Relaxed surfaces of BaRuO4 (P21/c)

Miller indices refer to the conventional cell with roughly a = 7.4 Å, b = 8.0 Å, c = 9.2 Å, beta = 126.5°. A slab's termination, or an adsorbate's site, needn't be the most stable one. Unless it was free, the lattice is the bulk crystal's, which may come from another functional.

A (001) slab with OH added as an adsorbate (8 Ba, 1 H, 33 O and 8 Ru atoms, net moment 0.1 μB), relaxed in r2SCAN with the first 26 atoms held:
50
Lattice="7.8253 0 0 0 14.5186 0 0 0 22.9217" pbc="T T F"
O 1.059 7.194 6.79
O 1.059 14.453 6.79
O 5.636 6.842 7.334
O 5.636 14.101 7.334
O 2.761 4.885 7.603
O 2.761 12.144 7.603
Ru 1.328 5.878 7.9
Ru 1.328 13.138 7.9
O 3.98 1.926 8.096
O 0.026 4.675 8.131
O 3.98 9.185 8.096
O 0.025 11.934 8.131
Ru 5.216 0.732 8.546
Ba 1.355 2.21 8.489
Ru 5.216 7.992 8.546
Ba 1.354 9.469 8.489
Ba 5.201 4.407 8.659
Ba 5.2 11.666 8.659
O 6.555 1.808 9.117
O 6.555 9.068 9.118
O 1.593 6.822 9.404
O 1.593 14.082 9.404
O 4.833 7.078 10.032
O 4.833 14.338 10.032
O 2.992 3.844 10.39
O 2.992 11.104 10.39
O 6.33 4.175 11.018
O 6.368 11.595 10.996
O 1.283 1.83 11.249
O 1.405 9.043 11.193
Ba 2.553 6.57 11.775
Ba 2.629 13.646 11.811
Ba 6.509 1.485 11.944
Ru 2.58 2.93 11.868
Ba 6.599 8.996 11.924
Ru 2.751 10.158 11.888
O 3.844 8.815 12.342
O 7.761 13.538 12.326
O 3.842 1.801 12.37
O 7.633 6.396 12.388
Ru 6.454 5.079 12.547
Ru 6.312 12.482 12.544
O 4.304 11.449 12.699
O 4.918 5.826 12.889
O 5.23 13.846 12.853
O 2.051 4.083 13.042
O 1.766 10.963 13.065
O 6.786 3.781 13.645
H 4.177 11.365 13.652
O 6.756 11.356 13.766

A (001) slab with OH added as an adsorbate (8 Ba, 1 H, 33 O and 8 Ru atoms, net moment 0.1 μB), relaxed in r2SCAN with the first 26 atoms held:
50
Lattice="7.8253 0 0 0 14.5186 0 0 0 22.9217" pbc="T T F"
O 1.059 7.194 6.79
O 1.059 14.453 6.79
O 5.636 6.842 7.334
O 5.636 14.101 7.334
O 2.761 4.885 7.603
O 2.761 12.144 7.603
Ru 1.328 5.878 7.9
Ru 1.328 13.138 7.9
O 3.98 1.926 8.096
O 0.026 4.675 8.131
O 3.98 9.185 8.096
O 0.025 11.934 8.131
Ru 5.216 0.732 8.546
Ba 1.355 2.21 8.489
Ru 5.216 7.992 8.546
Ba 1.354 9.469 8.489
Ba 5.201 4.407 8.659
Ba 5.2 11.666 8.659
O 6.555 1.808 9.117
O 6.555 9.068 9.118
O 1.593 6.822 9.404
O 1.593 14.082 9.404
O 4.833 7.078 10.032
O 4.833 14.338 10.032
O 2.992 3.844 10.39
O 2.992 11.104 10.39
O 1.23 1.93 10.944
O 6.394 4.205 11.041
O 6.124 11.327 11.057
O 1.224 9.163 11.272
Ba 2.687 6.39 11.719
Ru 2.52 2.807 11.857
Ba 6.452 8.704 11.942
Ru 2.59 10.19 11.867
Ba 2.628 13.876 11.882
Ba 6.689 1.504 12.029
O 4.023 1.895 12.023
O 7.77 13.422 12.195
O 3.817 8.982 12.305
O 0.031 6.331 12.361
Ru 6.464 12.279 12.528
Ru 6.576 5.112 12.551
O 5.171 6.145 12.822
O 5.09 13.293 12.931
O 2.202 4.117 12.958
O 2.203 11.344 13.089
O 1.648 1.482 13.299
O 6.779 10.983 13.637
O 6.78 3.862 13.724
H 1.851 1.792 14.187

A (001) slab (8 Ba, 32 O and 8 Ru atoms), relaxed in r2SCAN with the first 26 atoms held:
48
Lattice="7.8253 0 0 0 14.5186 0 0 0 22.9217" pbc="T T F"
O 1.059 7.194 6.79
O 1.059 14.453 6.79
O 5.636 6.842 7.334
O 5.636 14.101 7.334
O 2.761 4.885 7.603
O 2.761 12.144 7.603
Ru 1.328 5.878 7.9
Ru 1.328 13.138 7.9
O 3.98 1.926 8.096
O 0.026 4.675 8.131
O 3.98 9.185 8.096
O 0.025 11.934 8.131
Ru 5.216 0.732 8.546
Ba 1.355 2.21 8.489
Ru 5.216 7.992 8.546
Ba 1.354 9.469 8.489
Ba 5.201 4.407 8.659
Ba 5.2 11.666 8.659
O 6.555 1.808 9.117
O 6.555 9.068 9.118
O 1.593 6.822 9.404
O 1.593 14.082 9.404
O 4.833 7.078 10.032
O 4.833 14.338 10.032
O 2.992 3.844 10.39
O 2.992 11.104 10.39
O 6.23 4.1 11.017
O 6.228 11.359 11.018
O 1.269 1.856 11.304
O 1.269 9.116 11.306
Ba 2.623 6.515 11.764
Ba 2.624 13.774 11.764
Ba 6.47 1.449 11.933
Ru 2.609 2.931 11.876
Ba 6.471 8.707 11.932
Ru 2.61 10.19 11.876
O 3.843 1.736 12.326
O 7.798 6.248 12.289
O 3.846 8.996 12.323
O 7.798 13.506 12.29
Ru 6.496 5.043 12.521
Ru 6.495 12.302 12.522
O 5.065 6.042 12.817
O 5.065 13.3 12.819
O 2.188 4.081 13.087
O 2.192 11.339 13.089
O 6.766 3.733 13.635
O 6.765 10.99 13.635

A (001) slab (8 Ba, 32 O and 8 Ru atoms), relaxed in HSE06+D4 with the first 26 atoms held:
48
Lattice="7.8253 0 0 0 14.5186 0 0 0 22.9217" pbc="T T F"
O 1.059 7.194 6.79
O 1.059 14.453 6.79
O 5.636 6.842 7.334
O 5.636 14.101 7.334
O 2.761 4.885 7.603
O 2.761 12.144 7.603
Ru 1.328 5.878 7.9
Ru 1.328 13.138 7.9
O 3.98 1.926 8.096
O 0.026 4.675 8.131
O 3.98 9.185 8.096
O 0.025 11.934 8.131
Ru 5.216 0.732 8.546
Ba 1.355 2.21 8.489
Ru 5.216 7.992 8.546
Ba 1.354 9.469 8.489
Ba 5.201 4.407 8.659
Ba 5.2 11.666 8.659
O 6.555 1.808 9.117
O 6.555 9.068 9.118
O 1.593 6.822 9.404
O 1.593 14.082 9.404
O 4.833 7.078 10.032
O 4.833 14.338 10.032
O 2.992 3.844 10.39
O 2.992 11.104 10.39
O 6.246 4.128 11.011
O 6.246 11.388 11.011
O 1.304 1.914 11.37
O 1.304 9.173 11.37
Ba 2.621 6.562 11.755
Ba 2.621 13.821 11.755
Ru 2.644 2.992 11.902
Ru 2.644 10.251 11.902
Ba 6.518 1.49 11.983
Ba 6.519 8.749 11.983
O 3.877 1.808 12.325
O 7.785 6.279 12.275
O 3.877 9.067 12.325
O 7.784 13.538 12.274
Ru 6.498 5.077 12.494
Ru 6.498 12.336 12.494
O 5.063 6.029 12.801
O 5.062 13.288 12.801
O 2.248 4.15 13.09
O 2.248 11.409 13.09
O 6.786 3.779 13.6
O 6.786 11.038 13.6
